Relaxed structures: P63/mmc WSe2(0001) on P63/mmc CuScO2(10-10)

4 cells of WSe2(0001) on 1 of CuScO2(10-10), with [11-20] along [1-210]; the film is strained by −0.4% and −2.6% in the plane and +1.1% along its normal. The learned potential PET-MAD placed the film on the substrate, for up to three pairs of terminations. DFT then relaxed up to 6 Å on each side of the interface, with the rest of the substrate held and the rest of the film rigid, and the same atoms of each slab alone.

The interface (14 Cu, 28 O, 14 Sc, 32 Se and 16 W atoms), relaxed in r2SCAN+rVV10:
104
Lattice="3.2121 0 0 0 11.3781 0 0 0 57.6" pbc="T T F"
O 1.606 1.024 6.713
O 1.598 4.655 6.721
Cu 1.605 2.839 6.753
Sc 3.211 0.205 7.586
Sc 3.204 5.48 7.588
O 1.606 6.707 8.442
O 1.609 10.358 8.443
Cu 1.608 8.532 8.584
O 0.001 1.018 9.448
Cu 3.212 2.844 9.451
O 3.21 4.671 9.45
Sc 1.604 5.744 10.322
Sc 1.607 11.324 10.321
Cu 0 8.534 11.227
O 3.211 6.718 11.257
O 0.001 10.351 11.257
O 1.606 1.02 12.159
Cu 1.606 2.845 12.159
O 1.606 4.669 12.159
Sc 0 0 13.086
Sc 0 5.689 13.086
O 1.606 6.709 14.014
Cu 1.606 8.534 14.014
O 1.606 10.358 14.014
O 0 1.02 14.941
Cu 0 2.845 14.941
O 0 4.669 14.941
Sc 1.606 0 15.868
Sc 1.606 5.689 15.868
O 0 6.709 16.795
Cu 0 8.534 16.795
O 0 10.358 16.795
O 1.606 1.02 17.723
Cu 1.606 2.845 17.723
O 1.606 4.669 17.723
Sc 0 0 18.65
Sc 0 5.689 18.65
O 1.606 6.709 19.577
Cu 1.606 8.534 19.577
O 1.606 10.358 19.577
O 3.211 1.026 20.488
Cu 3.211 2.84 20.508
O 3.211 4.653 20.479
Sc 1.605 0.045 21.417
Sc 1.605 5.63 21.413
O 3.211 6.695 22.298
Cu 3.21 8.523 22.346
O 3.21 10.35 22.297
Cu 1.604 2.828 23.162
O 1.604 1.017 23.293
O 1.604 4.64 23.277
Sc 3.21 5.832 24.145
Sc 3.209 11.197 24.149
Cu 1.603 8.516 24.887
O 1.604 6.7 24.956
O 1.603 10.33 24.971
Se 1.569 2.699 27.648
Se 3.175 5.545 27.648
Se 1.568 8.402 27.677
Se 3.176 11.249 27.669
W 3.175 3.658 29.334
W 1.569 6.503 29.333
W 1.569 0.823 29.35
W 3.174 9.356 29.354
Se 1.569 2.714 31.023
Se 3.175 5.548 31.015
Se 1.568 8.388 31.032
Se 3.175 11.243 31.035
Se 3.17 1.693 34.407
Se 1.564 4.538 34.407
Se 3.17 7.382 34.407
Se 1.564 10.227 34.407
W 1.564 0.737 36.093
W 3.17 3.581 36.093
W 1.564 6.426 36.093
W 3.17 9.27 36.093
Se 3.169 1.694 37.778
Se 1.563 4.538 37.778
Se 3.169 7.383 37.778
Se 1.563 10.227 37.778
Se 1.577 0.745 41.019
Se 3.183 3.59 41.019
Se 1.577 6.434 41.019
Se 3.183 9.279 41.019
W 3.183 1.702 42.702
W 1.577 4.546 42.702
W 3.183 7.391 42.702
W 1.577 10.235 42.702
Se 1.578 0.745 44.386
Se 3.184 3.589 44.386
Se 1.578 6.434 44.386
Se 3.184 9.278 44.386
Se 3.188 1.696 47.702
Se 1.582 4.541 47.702
Se 3.188 7.385 47.702
Se 1.582 10.23 47.702
W 1.582 0.74 49.382
W 3.188 3.585 49.382
W 1.582 6.429 49.382
W 3.188 9.274 49.382
Se 3.19 1.696 51.066
Se 1.584 4.54 51.066
Se 3.19 7.385 51.066
Se 1.584 10.229 51.066

The strained slab of P63/mmc WSe2(0001) alone (32 Se and 16 W atoms), relaxed in r2SCAN+rVV10:
48
Lattice="3.2121 0 0 0 11.3781 0 0 0 38.4" pbc="T T F"
Se 1.558 2.681 7.52
Se 3.164 5.526 7.52
Se 1.558 8.37 7.52
Se 3.165 11.215 7.52
W 1.559 0.794 9.203
W 3.165 3.638 9.203
W 1.559 6.482 9.203
W 3.165 9.327 9.203
Se 1.559 2.682 10.885
Se 3.165 5.526 10.885
Se 1.559 8.371 10.885
Se 3.165 11.215 10.885
Se 3.17 1.723 14.164
Se 1.564 4.567 14.164
Se 3.17 7.412 14.164
Se 1.564 10.257 14.164
W 1.564 0.766 15.85
W 3.17 3.611 15.85
W 1.564 6.455 15.85
W 3.17 9.3 15.85
Se 3.169 1.724 17.535
Se 1.563 4.568 17.535
Se 3.169 7.413 17.535
Se 1.563 10.257 17.535
Se 1.577 0.775 20.776
Se 3.183 3.619 20.776
Se 1.577 6.464 20.776
Se 3.183 9.308 20.776
W 3.183 1.731 22.459
W 1.577 4.576 22.459
W 3.183 7.42 22.459
W 1.577 10.265 22.459
Se 1.578 0.774 24.143
Se 3.184 3.619 24.143
Se 1.578 6.463 24.143
Se 3.184 9.308 24.143
Se 3.188 1.726 27.459
Se 1.582 4.57 27.459
Se 3.188 7.415 27.459
Se 1.582 10.259 27.459
W 1.582 0.77 29.139
W 3.188 3.615 29.139
W 1.582 6.459 29.139
W 3.188 9.304 29.139
Se 3.19 1.725 30.823
Se 1.584 4.57 30.823
Se 3.19 7.414 30.823
Se 1.584 10.259 30.823
